Relaxed structures from a DFT study of interstitial Si in Ru2Si (Pnma)

They can include metastable forms and reference structures, such as a clean host or a free molecule. Learned potentials proposed many of the starting structures, and made any amorphous part.

A periodic cell (Ru64Si33), relaxed in r2SCAN:
97
Lattice="0 -8.0107 7.3918 0 8.0107 7.3918 -10.5297 0 7.3918" pbc="T T T"
Si -1.112 1.01 2.923
Ru -1.793 2.969 4.132
Ru -1.74 -0.975 4.172
Si -4.199 -0.998 4.431
Ru -0.083 1.04 5.244
Ru -0.047 -3.003 5.288
Ru -5.363 0.999 5.279
Ru -0.152 5.008 5.35
Ru -2.673 -3.003 5.806
Ru -2.728 1.03 5.812
Si -1.565 -5.012 6.644
Si -1.565 -0.994 6.644
Si -1.434 2.941 6.633
Si -6.837 -0.997 6.684
Ru -4.398 -0.989 6.883
Ru -4.455 3.013 6.918
Ru -2.55 5.007 7.053
Ru -0.871 -6.994 7.858
Ru -6.108 -3.003 7.892
Ru -0.885 -3.003 7.882
Ru -6.138 1.028 7.88
Ru -0.87 0.988 7.858
Si -3.616 -3.003 7.955
Si -8.978 0.999 8.147
Si -3.692 1.019 8.087
Ru -0.452 5.008 8.21
Si -4.215 5.008 8.522
Ru -2.569 -5.043 8.907
Ru -2.569 -0.963 8.907
Ru -2.542 3.017 8.938
Ru -2.542 6.998 8.937
Ru -7.784 -0.939 8.992
Ru -7.848 2.966 8.983
Ru -5.198 -5.056 9.496
Ru -5.198 -0.951 9.496
Ru -10.412 -0.898 9.54
Ru -5.213 3.022 9.547
Si -1.017 -3.003 10.333
Si -1.112 0.996 10.315
Si -6.305 -3.003 10.391
Ru -3.674 -3.003 10.355
Si -6.332 0.997 10.387
Si -6.389 5.008 10.413
Ru -8.812 -3.003 10.511
Si -1.019 5.008 10.484
Ru -3.538 -7.041 10.574
Ru -3.538 1.035 10.574
Ru -8.754 1.014 10.652
Ru -3.451 5.008 10.68
Ru -1.792 -0.963 11.523
Ru -7 -4.983 11.583
Ru -7 -1.023 11.583
Ru -7.042 2.998 11.591
Ru -1.74 2.98 11.564
Ru -7.042 7.018 11.591
Si -4.278 -5.067 11.768
Si -9.458 -4.991 11.82
Si -9.458 -1.015 11.82
Si -4.278 -0.94 11.768
Si -9.5 3.04 11.812
Si -4.199 3.002 11.823
Si -2.633 -3.002 12.291
Ru -0.083 0.965 12.636
Ru -5.222 -3.003 12.697
Ru -5.363 1.005 12.67
Ru -5.337 5.008 12.656
Ru -7.971 -3.003 13.144
Ru -7.986 -7.004 13.231
Ru -7.986 0.998 13.231
Ru -2.728 0.974 13.204
Ru -7.948 5.008 13.167
Si -1.435 -0.937 14.024
Si -6.898 -5.019 14.06
Si -6.898 -0.987 14.06
Si -6.837 3.002 14.076
Ru -9.648 -5.013 14.295
Ru -9.647 -0.993 14.295
Ru -4.455 -1.009 14.31
Ru -9.567 3.02 14.309
Ru -4.398 2.994 14.275
Ru -9.567 6.996 14.31
Ru -6.395 -3.003 15.291
Ru -6.138 0.976 15.272
Si -8.605 5.008 15.44
Si -8.973 -3.003 15.481
Si -8.978 1.005 15.539
Si -3.691 0.985 15.479
Ru -7.848 -0.961 16.375
Ru -7.784 2.943 16.384
Ru -10.458 -5.014 16.904
Ru -10.457 -0.993 16.904
Ru -5.213 -1.017 16.939
Ru -10.412 2.903 16.931
Si -6.332 1.008 17.779
Ru -8.825 -3.003 17.983
Ru -8.755 0.99 18.044
Si -9.5 -1.035 19.203

A periodic cell (Ru64Si33), relaxed in r2SCAN:
97
Lattice="0 -8.0107 7.3918 0 8.0107 7.3918 -10.5297 0 7.3918" pbc="T T T"
Si -1.176 1.001 3.009
Ru -1.789 -1.013 4.182
Ru -1.789 3.015 4.182
Si -4.237 -1.028 4.404
Ru -5.33 1.001 5.217
Ru -0.084 -2.963 5.252
Ru -0.139 1.001 5.341
Ru -0.084 4.966 5.252
Ru -2.708 -3.025 5.822
Ru -2.719 1.001 5.81
Si -6.796 -1.028 6.601
Si -1.581 -5.023 6.721
Si -1.604 -0.984 6.66
Si -1.604 2.986 6.66
Ru -4.35 -1.01 6.879
Ru -4.35 3.013 6.879
Ru -0.909 -2.988 7.849
Ru -6.042 1.001 7.761
Ru -0.909 4.99 7.849
Ru -6.135 -3.006 7.856
Si -9.024 1.001 7.932
Ru -0.914 1.001 7.935
Ru -0.846 -7.01 7.983
Si -3.684 -2.981 8.13
Si -3.607 1.001 8.11
Si -3.684 4.983 8.13
Ru -7.849 -1.069 8.857
Ru -7.849 3.072 8.857
Ru -2.569 -5 8.985
Ru -2.518 -1.031 8.971
Ru -2.518 3.033 8.971
Ru -2.569 7.002 8.985
Ru -5.21 -4.972 9.531
Ru -10.5 -1.127 9.519
Ru -5.132 -0.996 9.482
Ru -5.132 2.998 9.482
Si -7.264 1.001 9.65
Si -1.095 -2.963 10.372
Si -6.336 -2.937 10.364
Si -0.818 1.001 10.435
Si -6.337 4.939 10.364
Si -1.095 4.966 10.372
Ru -9.249 1.001 10.504
Ru -3.553 -7.01 10.59
Ru -8.761 -2.983 10.598
Ru -3.517 -2.994 10.606
Ru -3.257 1.001 10.605
Ru -3.517 4.996 10.606
Si -5.45 1.001 10.743
Ru -7.014 -0.859 11.496
Ru -7.014 2.861 11.496
Ru -7.024 -4.981 11.555
Ru -1.686 -0.987 11.61
Ru -1.686 2.989 11.61
Ru -7.024 6.983 11.555
Si -9.469 -4.987 11.806
Si -4.237 -4.98 11.795
Si -4.114 -0.998 11.848
Si -4.114 3.001 11.848
Si -9.464 -0.998 11.854
Si -9.464 3 11.854
Ru -5.356 -2.943 12.64
Ru -5.356 4.945 12.64
Ru -0.017 1.001 12.707
Ru -5.224 1.001 12.909
Ru -7.944 -7.009 13.181
Ru -7.984 -2.951 13.187
Ru -2.709 -2.983 13.214
Ru -8.007 1.001 13.22
Ru -7.984 4.953 13.187
Ru -2.646 1.001 13.294
Si -6.796 -4.981 13.993
Si -6.824 -0.991 14.011
Si -6.823 2.993 14.01
Si -1.581 -0.985 14.112
Ru -9.686 -4.957 14.262
Ru -9.689 -0.969 14.3
Ru -4.363 -1.026 14.344
Ru -9.689 2.971 14.301
Ru -4.363 3.028 14.344
Ru -9.686 6.959 14.262
Ru -6.135 -3.002 15.248
Ru -6.204 1.001 15.316
Si -9.011 -2.943 15.475
Si -8.954 1.001 15.513
Si -3.738 1.001 15.532
Si -9.011 4.946 15.475
Ru -7.816 -1.017 16.334
Ru -7.816 3.019 16.334
Ru -10.5 -4.881 16.911
Ru -10.422 -1.034 16.904
Ru -5.21 -1.036 16.923
Ru -10.422 3.036 16.904
Si -6.311 1.001 17.777
Ru -8.761 -3.026 17.99
Ru -8.766 1.001 17.996
Si -9.469 -1.021 19.198

A periodic cell (Ru64Si33), relaxed in r2SCAN:
97
Lattice="0 -8.0107 7.3918 0 8.0107 7.3918 -10.5297 0 7.3918" pbc="T T T"
Si -1.064 1.068 2.98
Ru -1.752 -0.975 4.171
Si -4.197 -0.982 4.423
Ru -0.058 -3.005 5.226
Ru -5.342 1.041 5.261
Ru -0.083 1.063 5.256
Ru -2.671 -3.005 5.798
Ru -2.712 1.054 5.804
Si -1.524 -5.033 6.61
Si -1.524 -0.976 6.61
Si -1.551 3.014 6.627
Si -6.838 -1.018 6.728
Ru -4.413 -0.952 6.879
Ru -4.417 3.037 6.917
Ru -0.77 -3.004 7.769
Ru -0.863 -7.011 7.864
Si -3.753 -3.004 7.942
Ru -6.166 1.017 7.858
Ru -0.863 1.003 7.864
Ru -0.931 5.006 7.933
Ru -6.104 -3.005 7.99
Si -8.941 1.025 8.137
Si -3.739 1.062 8.091
Si -3.681 5.006 8.13
Ru -2.576 -5.075 8.866
Ru -2.576 -0.934 8.866
Ru -7.827 -0.995 8.992
Ru -7.776 2.974 8.978
Ru -2.544 2.989 8.951
Ru -2.544 7.024 8.951
Ru -5.228 -5.131 9.528
Ru -10.467 -0.967 9.54
Ru -5.229 -0.878 9.528
Ru -5.15 2.971 9.521
Si -1.991 -3.005 9.658
Si -6.432 -3.004 10.409
Si -1.064 0.934 10.372
Si -6.352 1.041 10.38
Si -6.074 5.006 10.444
Si -1.038 5.006 10.394
Ru -3.975 -3.004 10.516
Ru -3.489 -6.989 10.606
Ru -8.81 -3.005 10.598
Ru -8.774 1.011 10.614
Ru -3.489 0.98 10.606
Ru -8.514 5.006 10.613
Ru -3.493 5.006 10.613
Si -0.177 -3.004 10.752
Ru -1.742 -4.864 11.505
Ru -1.742 -1.145 11.504
Ru -7.047 -5.019 11.581
Ru -7.047 -0.99 11.582
Ru -6.943 3.018 11.618
Ru -1.752 2.977 11.563
Ru -6.943 6.994 11.618
Si -9.495 -5.034 11.804
Si -9.495 -0.975 11.803
Si -4.197 2.984 11.815
Si -4.191 -5.004 11.863
Si -4.191 -1.004 11.863
Si -9.371 3.007 11.856
Ru -0.083 0.939 12.648
Ru -5.397 -3.005 12.742
Ru -5.342 0.96 12.652
Ru -5.275 5.006 12.716
Ru -10.482 5.006 12.918
Ru -7.966 -7.031 13.222
Ru -7.976 -3.004 13.21
Ru -2.734 -3.004 13.228
Ru -2.712 0.947 13.196
Ru -7.966 1.022 13.222
Ru -7.904 5.006 13.302
Si -1.551 -1.012 14.019
Si -6.861 -4.99 14.059
Si -6.861 -1.019 14.059
Si -6.838 3.02 14.12
Ru -9.607 -5.016 14.279
Ru -9.607 -0.993 14.279
Ru -4.417 -1.035 14.309
Ru -4.413 2.954 14.271
Ru -9.621 2.98 14.352
Ru -9.621 7.033 14.352
Ru -6.166 0.985 15.25
Ru -6.172 -3.004 15.336
Si -8.865 -3.004 15.509
Si -3.739 0.94 15.483
Si -8.941 0.977 15.529
Si -8.995 5.006 15.54
Ru -7.776 -0.972 16.37
Ru -7.827 2.997 16.384
Ru -10.39 -5.001 16.882
Ru -10.39 -1.007 16.882
Ru -5.15 -0.969 16.913
Ru -10.467 2.969 16.931
Si -6.352 0.961 17.772
Ru -8.774 0.991 18.006
Si -9.371 -1.005 19.248

A periodic cell (Ru64Si33), relaxed in r2SCAN:
97
Lattice="0 -8.0107 7.3918 0 8.0107 7.3918 -10.5297 0 7.3918" pbc="T T T"
Si -1.394 1.159 3.12
Ru -1.767 -0.996 4.099
Ru -1.818 3.113 4.228
Si -4.194 -1.008 4.458
Ru -0.08 -2.988 5.143
Ru -0.073 1.006 5.23
Ru -5.349 0.959 5.283
Ru -0.108 5.04 5.29
Ru -2.74 -2.955 5.774
Ru -2.709 0.961 5.782
Si -1.627 -4.911 6.61
Si -1.576 -1.004 6.631
Si -1.611 2.958 6.645
Si -6.834 -1.01 6.661
Ru -4.394 -1.005 6.916
Ru -4.368 2.986 6.897
Ru -1.035 -6.88 7.754
Ru -0.89 -3.01 7.847
Ru -0.944 4.938 7.788
Ru -6.17 -3.01 7.894
Ru -6.142 0.998 7.868
Ru -0.89 1.007 7.867
Si -8.567 1.149 7.942
Si -3.691 -2.995 8.085
Si -3.641 0.983 8.07
Si -3.645 5.005 8.08
Ru -2.54 -1.014 8.95
Ru -2.572 -4.973 8.962
Ru -7.777 -1.011 9.004
Ru -2.562 3.004 8.958
Ru -7.8 3.086 8.994
Ru -2.509 7.01 8.952
Si -10.191 0.203 9.265
Ru -5.186 -5.011 9.497
Ru -5.165 -0.998 9.502
Ru -5.193 2.982 9.502
Ru -10.321 -1.904 9.741
Si -1.023 -3.018 10.328
Si -1.034 0.998 10.345
Si -6.113 -3.008 10.403
Si -6.194 0.996 10.385
Si -1.47 4.793 10.413
Si -6.357 4.997 10.355
Ru -3.668 -7.013 10.563
Ru -3.526 -2.989 10.591
Ru -3.53 0.988 10.568
Ru -3.718 5.004 10.571
Ru -8.476 -3.112 10.701
Ru -8.605 1.031 10.682
Ru -1.765 -1.012 11.537
Ru -7.031 6.99 11.543
Ru -6.94 -5.053 11.6
Ru -6.942 -1.005 11.6
Ru -1.834 2.893 11.613
Ru -6.999 3.02 11.598
Si -9.456 -5.055 11.839
Si -4.263 -5.007 11.808
Si -4.207 -0.997 11.826
Si -9.467 3.031 11.839
Si -4.283 2.992 11.808
Si -9.345 -0.98 11.917
Ru -5.32 -3.003 12.693
Ru -5.34 1 12.674
Ru -0.11 0.972 12.666
Ru -5.384 5.017 12.695
Ru -7.958 -7.04 13.12
Ru -7.964 -2.999 13.24
Ru -2.733 -2.953 13.2
Ru -2.761 0.937 13.159
Ru -8.003 5.033 13.218
Ru -7.96 0.994 13.258
Si -1.557 -0.991 14.028
Si -6.828 -5.006 14.076
Si -6.831 -1.008 14.093
Si -6.835 3.015 14.077
Ru -9.66 -4.991 14.289
Ru -9.676 -1.01 14.3
Ru -4.397 -0.997 14.322
Ru -9.662 2.986 14.308
Ru -4.37 3.009 14.286
Ru -9.668 7.054 14.459
Ru -6.096 -3.012 15.281
Ru -6.1 1.006 15.277
Si -9.005 -2.998 15.53
Si -8.981 0.984 15.508
Si -3.636 1.01 15.469
Si -8.861 4.939 15.478
Ru -7.819 -1.013 16.343
Ru -7.804 2.957 16.371
Ru -10.443 -1.004 16.921
Ru -5.185 -1.001 16.902
Ru -10.449 3.045 16.939
Ru -10.464 -5.108 16.95
Si -6.357 0.98 17.741
Ru -8.813 -2.995 18.008
Ru -8.81 0.983 17.973
Si -9.471 -0.998 19.296

A periodic cell (Ru64Si33), relaxed in r2SCAN:
97
Lattice="0 -8.0107 7.3918 0 8.0107 7.3918 -10.5297 0 7.3918" pbc="T T T"
Si -1.148 1.002 2.941
Ru -1.811 -1.049 4.161
Si -4.218 -0.954 4.389
Ru -0.083 4.972 5.181
Ru -0.071 -2.991 5.274
Ru -5.375 0.985 5.261
Ru -0.177 0.577 5.357
Ru -2.7 -3.04 5.841
Ru -2.758 0.972 5.803
Si -6.848 -0.989 6.643
Si -1.468 -4.988 6.656
Si -1.666 -1.06 6.71
Si -1.65 3.046 6.679
Ru -4.386 -0.99 6.912
Ru -4.351 3 6.875
Ru -0.855 -6.989 7.896
Ru -6.201 -2.974 7.857
Ru -0.791 -3.001 7.9
Ru -6.131 1.022 7.865
Ru -0.983 1.013 7.857
Ru -0.855 5.032 7.868
Si -3.776 -3.039 8.078
Si -3.68 1.009 8.131
Si -3.671 4.97 8.137
Si -8.943 1.005 8.204
Ru -2.579 -4.979 8.878
Ru -7.818 -0.964 8.971
Ru -2.569 -1.038 8.967
Ru -2.532 3.006 8.978
Ru -2.545 7.025 8.974
Ru -7.763 3.009 9.052
Ru -5.211 -4.988 9.453
Ru -5.176 -0.989 9.497
Ru -5.108 2.998 9.488
Ru -10.44 -0.954 9.558
Si -6.31 -2.997 10.349
Si -1.145 -2.957 10.321
Si -6.312 0.974 10.303
Si -1.012 5.01 10.335
Si -1.045 1.032 10.375
Si -6.306 4.957 10.365
Ru -3.572 -6.989 10.554
Ru -8.774 -3.044 10.551
Ru -3.563 -3.013 10.579
Ru -3.48 0.98 10.614
Ru -3.483 5.017 10.602
Ru -8.785 1.068 10.764
Si -8.533 3.388 11.326
Ru -2.006 -4.99 11.509
Ru -6.993 -1.008 11.543
Ru -7.013 7.018 11.526
Ru -7.009 -4.994 11.574
Ru -1.723 -0.979 11.583
Ru -1.672 3.022 11.566
Si -9.488 -4.986 11.829
Si -4.44 -5.009 11.76
Si -9.356 -1.104 11.797
Si -4.145 -1.055 11.791
Ru -6.464 2.859 11.824
Si -4.027 3.007 11.802
Si -10.426 2.633 12.078
Ru -5.314 5.121 12.632
Ru -5.346 -2.977 12.667
Ru -5.305 0.774 12.705
Ru -0.075 1.029 12.685
Ru -7.963 4.988 13.117
Ru -7.978 -7.016 13.229
Ru -7.964 -2.983 13.18
Ru -2.709 -2.966 13.205
Ru -2.69 1.034 13.211
Ru -7.957 0.925 13.313
Si -6.745 -1.027 14.015
Si -6.839 -5 14.063
Si -1.568 -0.978 14.071
Si -6.971 3.001 14.182
Ru -4.533 3.008 14.164
Ru -9.571 -5.023 14.347
Ru -4.312 -1.04 14.348
Ru -9.648 3.002 14.305
Ru -9.645 6.997 14.317
Ru -9.665 -1.05 14.378
Ru -6.146 -3.011 15.271
Ru -6.037 0.997 15.278
Si -8.824 -3.04 15.438
Si -3.638 1.047 15.447
Si -8.894 4.99 15.443
Si -9.091 1.043 15.557
Ru -7.792 -0.853 16.258
Ru -7.823 2.964 16.389
Ru -5.188 -1.04 16.904
Ru -10.466 -0.884 16.886
Ru -10.437 2.988 16.875
Ru -10.474 -4.966 16.976
Si -6.328 1.013 17.731
Ru -8.828 -2.656 17.804
Ru -8.775 1.031 18.035
Si -9.49 -0.931 19.296

A periodic cell (Ru64Si33), relaxed in r2SCAN:
97
Lattice="0 -8.0107 7.3918 0 8.0107 7.3918 -10.5297 0 7.3918" pbc="T T T"
Si -1.051 1.006 2.988
Ru -1.779 -1 4.197
Ru -1.75 3.031 4.185
Si -4.272 -1 4.26
Ru -5.319 1.04 5.212
Ru -0.103 -3.065 5.296
Ru -0.103 1.064 5.296
Ru -0.04 4.969 5.288
Ru -2.69 -3.053 5.8
Ru -2.69 1.052 5.8
Si -6.871 -1 6.638
Si -1.556 -5 6.691
Ru -4.214 -1 6.66
Si -1.583 -1 6.695
Si -1.556 2.999 6.691
Ru -4.349 3.038 6.878
Ru -6.095 -3.04 7.827
Ru -6.095 1.039 7.827
Ru -0.846 -7.001 7.895
Ru -0.887 -2.981 7.887
Ru -0.887 0.98 7.887
Ru -0.846 5 7.896
Si -3.609 -3.064 8.072
Si -8.917 0.967 8.116
Si -3.609 1.063 8.072
Si -3.688 5.005 8.128
Si -5.255 -1 8.597
Ru -7.805 2.968 8.94
Ru -2.525 -5.008 8.975
Ru -7.736 -1 9.047
Ru -2.665 -1 9.001
Ru -2.525 3.008 8.975
Ru -2.55 7.01 8.96
Ru -5.16 -4.978 9.508
Ru -10.469 -1 9.471
Ru -5.16 2.977 9.508
Si -6.453 -3.067 10.328
Si -6.453 1.066 10.328
Si -6.323 5.002 10.34
Si -0.99 -3.017 10.364
Si -0.99 1.016 10.364
Si -1.051 5.004 10.38
Ru -3.49 -6.997 10.579
Ru -8.851 -2.989 10.614
Ru -3.433 -2.994 10.615
Ru -8.851 0.988 10.614
Ru -3.433 0.994 10.615
Ru -3.49 4.996 10.579
Ru -5.339 -1 10.75
Ru -7.017 -5.02 11.554
Ru -1.493 -1 11.596
Ru -7.017 3.019 11.554
Ru -1.75 2.979 11.576
Ru -7.003 7.01 11.579
Si -9.813 -1 11.745
Si -9.439 -5.003 11.843
Si -4.196 -4.989 11.783
Si -9.439 3.002 11.843
Si -4.197 2.988 11.783
Ru -7.436 -1 11.907
Si -3.672 -1 12.218
Ru -5.346 -2.992 12.634
Ru -5.346 0.991 12.634
Ru -5.319 4.97 12.604
Ru -0.04 1.041 12.68
Ru -7.96 -7 13.208
Ru -8.005 -3.105 13.236
Ru -2.675 -2.986 13.244
Ru -2.675 0.986 13.244
Ru -8.005 1.105 13.236
Ru -7.96 5 13.208
Si -6.776 -5.013 14.011
Si -6.776 3.012 14.011
Si -1.499 -1 14.109
Ru -9.605 -1 14.207
Si -6.869 -1 14.181
Ru -9.663 -5.018 14.348
Ru -9.663 3.017 14.348
Ru -4.349 2.972 14.27
Ru -9.592 7.01 14.287
Ru -4.437 -1 14.376
Ru -6.147 -3.028 15.26
Ru -6.147 1.027 15.26
Si -8.959 -2.989 15.516
Si -8.959 0.988 15.516
Si -3.688 1.005 15.519
Si -8.917 5.043 15.508
Ru -7.805 3.042 16.332
Ru -7.841 -1 16.376
Ru -10.447 -1 16.841
Ru -10.431 -5.001 16.927
Ru -5.215 -1 16.894
Ru -10.431 3 16.927
Si -6.323 1.008 17.732
Ru -8.77 -3.01 17.991
Ru -8.77 1.01 17.991
Si -9.445 -1 19.177
